Relaxed structures from a DFT study of gaseous AlMe2(SiMe3); name: dimethyl(trimethylsilyl)aluminium

They can include metastable forms and fragments. An ion may have rearranged or come apart. Learned potentials proposed many of the starting structures.

The neutral form of AlMe2(SiMe3) (1 Al, 5 C, 15 H and 1 Si atoms, singlet), relaxed in ωB97X-D3(BJ):
22
pbc="F F F"
Al -1.065 0.599 0.772
C -1.325 2.543 0.753
H -2.34 2.8 0.399
H -0.604 3.085 0.12
H -1.246 2.957 1.775
C -2.319 -0.46 1.845
H -2.312 -0.125 2.898
H -2.109 -1.542 1.838
H -3.355 -0.318 1.487
C 0.999 -2.246 -0.048
Si 0.747 -0.438 -0.518
C 2.376 0.475 -0.248
C 0.364 -0.37 -2.367
H 0.082 -2.834 -0.217
H 1.269 -2.352 1.015
H 1.806 -2.699 -0.648
H 2.29 1.538 -0.527
H 2.697 0.43 0.805
H 3.177 0.029 -0.862
H 0.232 0.668 -2.713
H 1.189 -0.815 -2.947
H -0.556 -0.926 -2.613

The cation of AlMe2(SiMe3) (1 Al, 5 C, 15 H and 1 Si atoms, charge +1, doublet), relaxed in ωB97X-D3(BJ):
22
pbc="F F F"
Al -1.21 0.666 0.771
C -0.985 2.577 0.679
H -1.892 3.088 1.044
H -0.794 2.907 -0.355
H -0.132 2.904 1.296
C -2.423 -0.736 1.292
H -1.988 -1.359 2.091
H -2.656 -1.4 0.444
H -3.368 -0.307 1.665
C 1.097 -2.141 0.335
Si 0.902 -0.47 -0.433
C 2.309 0.711 -0.222
C 0.061 -0.438 -2.093
H 0.167 -2.728 0.291
H 1.434 -2.079 1.381
H 1.87 -2.692 -0.23
H 2.057 1.723 -0.574
H 2.648 0.768 0.823
H 3.159 0.347 -0.827
H -0.162 0.584 -2.437
H 0.762 -0.881 -2.825
H -0.857 -1.044 -2.117

The anion of AlMe2(SiMe3) (1 Al, 5 C, 15 H and 1 Si atoms, charge -1, doublet), relaxed in ωB97X-D3(BJ):
22
pbc="F F F"
Al -0.731 0.622 1.424
C -1.148 2.537 0.946
H -1.716 2.577 -0.005
H -0.235 3.145 0.809
H -1.764 3.037 1.715
C -2.426 -0.463 1.562
H -3.098 -0.094 2.358
H -2.226 -1.53 1.769
H -2.991 -0.413 0.609
C 1.189 -2.207 0.048
Si 0.758 -0.379 -0.277
C 2.445 0.485 -0.474
C 0.051 -0.392 -2.055
H 0.272 -2.82 0.089
H 1.703 -2.32 1.017
H 1.842 -2.62 -0.742
H 2.31 1.544 -0.753
H 3.006 0.464 0.476
H 3.063 0.001 -1.252
H -0.159 0.635 -2.399
H 0.753 -0.857 -2.772
H -0.898 -0.953 -2.094
